Relaxed structures: Fm-3m Pt(111) on Fm-3m Rb2SnCl6(111)

7 cells of Pt(111) on 1 of Rb2SnCl6(111), with [3-1-2] along [10-1]; the film is strained by −3.7% and −3.7% in the plane and +5.1% along its normal. The learned potential PET-MAD placed the film on the substrate, for up to three pairs of terminations. DFT then relaxed up to 6 Å on each side of the interface, with the rest of the substrate held and the rest of the film rigid, and the same atoms of each slab alone.

The interface (Cl24Pt42Rb8Sn4), relaxed in r2SCAN+rVV10:
78
Lattice="7.087 0 0 -3.5435 6.1376 0 0 0 50.4" pbc="T T F"
Cl 1.737 1.01 7.624
Cl 5.344 1.005 7.629
Cl 3.543 4.129 7.622
Rb 0 4.092 7.791
Sn 0.002 0 9.003
Cl -0.003 1.983 10.453
Rb 3.544 2.048 10.523
Cl -1.826 5.146 10.453
Cl 1.827 5.145 10.451
Rb 0 0 13.396
Cl 3.544 0.051 13.432
Cl 1.816 3.043 13.432
Cl 5.271 3.043 13.432
Sn 3.543 2.046 14.842
Cl 1.816 1.048 16.253
Cl 5.271 1.048 16.253
Cl 3.544 4.041 16.253
Rb 0 4.092 16.289
Rb 3.543 2.046 19.182
Cl 0 2.097 19.218
Cl -1.728 5.089 19.218
Cl 1.728 5.089 19.218
Sn 0 4.092 20.629
Cl -1.728 3.094 22.039
Cl 1.728 3.094 22.039
Cl 0 6.087 22.039
Rb 0 0 22.076
Rb -0.002 4.091 24.94
Cl 5.332 0.941 24.98
Cl 1.684 1.042 24.961
Cl 3.588 4.154 24.975
Sn 0.002 0.004 26.416
Rb 3.538 2.051 27.602
Cl -0.069 2.022 27.796
Cl 1.85 5.072 27.822
Cl -1.751 5.2 27.786
Pt 3.973 0.653 30.81
Pt -0.583 1.537 30.805
Pt 1.951 2.413 30.822
Pt 4.479 3.287 30.822
Pt -0.079 4.162 30.816
Pt 2.451 5.041 30.783
Pt -2.094 5.915 30.791
Pt 2.699 0.239 33.223
Pt 5.239 1.119 33.225
Pt 0.676 1.992 33.236
Pt 3.21 2.867 33.241
Pt -1.344 3.748 33.243
Pt 1.187 4.625 33.222
Pt 3.713 5.497 33.203
Pt 3.959 0.706 35.605
Pt -0.597 1.583 35.625
Pt 1.934 2.459 35.62
Pt 4.466 3.336 35.622
Pt -0.086 4.215 35.621
Pt 2.442 5.09 35.608
Pt -2.118 5.966 35.608
Pt 2.643 0.419 38.011
Pt 5.175 1.296 38.011
Pt 0.619 2.173 38.011
Pt 3.15 3.05 38.011
Pt -1.406 3.927 38.011
Pt 1.125 4.803 38.011
Pt 3.656 5.68 38.011
Pt 1.129 0.707 40.386
Pt 3.66 1.584 40.386
Pt -0.896 2.461 40.386
Pt 1.635 3.338 40.386
Pt 4.166 4.215 40.386
Pt -0.39 5.091 40.386
Pt 2.141 5.968 40.386
Pt 4.163 0.12 42.808
Pt -0.392 0.997 42.808
Pt 2.139 1.873 42.808
Pt 4.67 2.75 42.808
Pt 0.114 3.627 42.808
Pt 2.645 4.504 42.808
Pt -1.911 5.38 42.808

The strained slab of Fm-3m Pt(111) alone (Pt42), relaxed in r2SCAN+rVV10:
42
Lattice="7.087 0 0 -3.5435 6.1376 0 0 0 25.6" pbc="T T F"
Pt 4.065 0.337 6.818
Pt -0.491 1.213 6.818
Pt 2.041 2.09 6.818
Pt 4.572 2.967 6.818
Pt 0.016 3.844 6.818
Pt 2.547 4.72 6.817
Pt -2.009 5.597 6.818
Pt 2.727 0.141 9.235
Pt 5.258 1.018 9.235
Pt 0.702 1.895 9.235
Pt 3.233 2.771 9.235
Pt -1.323 3.648 9.235
Pt 1.208 4.525 9.236
Pt 3.739 5.402 9.236
Pt 3.967 0.669 11.625
Pt -0.589 1.546 11.625
Pt 1.942 2.423 11.625
Pt 4.474 3.3 11.625
Pt -0.082 4.176 11.626
Pt 2.449 5.053 11.625
Pt -2.107 5.93 11.625
Pt 2.64 0.415 14.019
Pt 5.171 1.292 14.019
Pt 0.615 2.169 14.019
Pt 3.146 3.046 14.019
Pt -1.41 3.922 14.019
Pt 1.121 4.799 14.019
Pt 3.652 5.676 14.019
Pt 1.125 0.703 16.393
Pt 3.657 1.58 16.393
Pt -0.899 2.457 16.393
Pt 1.632 3.333 16.393
Pt 4.163 4.21 16.393
Pt -0.393 5.087 16.393
Pt 2.138 5.964 16.393
Pt 4.16 0.115 18.816
Pt -0.396 0.992 18.816
Pt 2.135 1.869 18.816
Pt 4.666 2.746 18.816
Pt 0.11 3.623 18.816
Pt 2.642 4.499 18.816
Pt -1.914 5.376 18.816
